Relaxed structures: P-6m2 WN(10-10) on P63/mmc InSe(0001)

5 cells of WN(10-10) on 3 of InSe(0001), with [1-21-3] along [11-20]; the film is strained by +3.4% and −0.8% in the plane and −0.7% along its normal. The learned potential PET-MAD placed the film on the substrate, for up to three pairs of terminations. DFT then relaxed up to 6 Å on each side of the interface, with the rest of the substrate held and the rest of the film rigid, and the same atoms of each slab alone.

The interface (18 In, 25 N, 18 Se and 25 W atoms), relaxed in r2SCAN+rVV10:
86
Lattice="4.0256 0 0 -2.0128 10.4589 0 0 0 50.4" pbc="T T F"
Se 0.006 2.33 7.352
Se 2.019 5.816 7.352
Se 0.006 9.303 7.352
In 2.019 1.17 8.621
In 0.006 4.656 8.621
In 2.019 8.142 8.621
In 2.013 1.162 11.419
In 0 4.648 11.419
In 2.013 8.135 11.419
Se 0 2.324 12.686
Se 2.013 5.811 12.686
Se 0 9.297 12.686
Se 2.013 1.162 15.816
Se 0 4.648 15.816
Se 2.013 8.135 15.816
In 0 2.324 17.083
In 2.013 5.811 17.083
In 0 9.297 17.083
In 0 2.324 19.874
In 2.013 5.811 19.874
In 0 9.297 19.874
Se 2.013 1.162 21.142
Se 0 4.648 21.142
Se 2.013 8.135 21.142
Se 0 2.324 24.271
Se 2.013 5.811 24.271
Se 0 9.297 24.271
In 2.013 1.159 25.532
In 0 4.65 25.533
In 2.013 8.139 25.538
In 2.016 1.135 28.314
In -0.001 4.646 28.318
In 2.013 8.14 28.329
Se 0.003 2.305 29.557
Se 2.011 5.815 29.577
Se 0 9.285 29.613
N 1.979 0.78 32.696
N -0.035 2.87 32.724
N 1.982 4.933 32.718
N -0.032 7.032 32.695
N 1.981 9.132 32.695
W -0.035 0.765 33.388
W 1.979 2.858 33.401
W -0.037 4.944 33.4
W 1.978 7.039 33.385
W -0.036 9.13 33.376
N -1.037 5.998 35.048
N 0.973 8.088 35.037
N -1.036 10.175 35.038
N 2.986 1.807 35.05
N 0.975 3.903 35.058
W 0.974 1.806 35.802
W 2.988 3.903 35.808
W 0.977 5.998 35.801
W -1.037 8.088 35.791
W 0.976 10.175 35.792
N 1.98 0.762 37.455
N -0.033 2.854 37.455
N 1.98 4.946 37.455
N -0.033 7.037 37.455
N 1.98 9.129 37.455
W -0.031 0.764 38.268
W 1.982 2.856 38.268
W -0.031 4.948 38.268
W 1.982 7.04 38.268
W -0.031 9.131 38.268
N 2.989 1.81 39.888
N 0.976 3.902 39.888
N -1.036 5.993 39.888
N 0.976 8.085 39.888
N -1.036 10.177 39.888
W 0.977 1.812 40.729
W 2.99 3.904 40.729
W 0.977 5.996 40.729
W -1.036 8.087 40.729
W 0.977 10.179 40.729
N 1.981 0.764 42.37
N -0.031 2.856 42.37
N 1.981 4.947 42.37
N -0.031 7.039 42.37
N 1.981 9.131 42.37
W -0.033 0.767 43.061
W 1.98 2.859 43.061
W -0.033 4.95 43.061
W 1.98 7.042 43.061
W -0.033 9.134 43.061

The strained slab of P-6m2 WN(10-10) alone (25 N and 25 W atoms), relaxed in r2SCAN+rVV10:
50
Lattice="4.0256 0 0 -2.0128 10.4589 0 0 0 24" pbc="T T F"
N 1.978 0.767 6.808
N -0.035 2.858 6.808
N 1.977 4.95 6.808
N -0.035 7.042 6.808
N 1.978 9.134 6.808
W -0.036 0.767 7.5
W 1.977 2.858 7.5
W -0.036 4.95 7.5
W 1.977 7.042 7.5
W -0.036 9.134 7.5
N 2.984 1.812 9.155
N 0.971 3.904 9.155
N -1.042 5.996 9.154
N 0.971 8.088 9.154
N -1.042 10.18 9.154
W 0.971 1.812 9.907
W 2.983 3.904 9.907
W 0.971 5.995 9.907
W -1.042 8.087 9.907
W 0.971 10.179 9.907
N 1.975 0.765 11.563
N -0.037 2.857 11.563
N 1.975 4.949 11.563
N -0.037 7.041 11.563
N 1.975 9.132 11.563
W -0.035 0.767 12.377
W 1.977 2.859 12.377
W -0.035 4.951 12.377
W 1.977 7.043 12.377
W -0.035 9.134 12.377
N 2.985 1.813 13.996
N 0.972 3.905 13.996
N -1.041 5.997 13.996
N 0.972 8.088 13.996
N -1.041 10.18 13.996
W 0.973 1.815 14.837
W 2.985 3.907 14.837
W 0.973 5.999 14.837
W -1.04 8.091 14.837
W 0.973 10.182 14.837
N 1.977 0.767 16.478
N -0.036 2.859 16.478
N 1.977 4.95 16.478
N -0.036 7.042 16.478
N 1.977 9.134 16.478
W -0.038 0.77 17.169
W 1.975 2.862 17.169
W -0.038 4.954 17.169
W 1.975 7.045 17.169
W -0.038 9.137 17.169
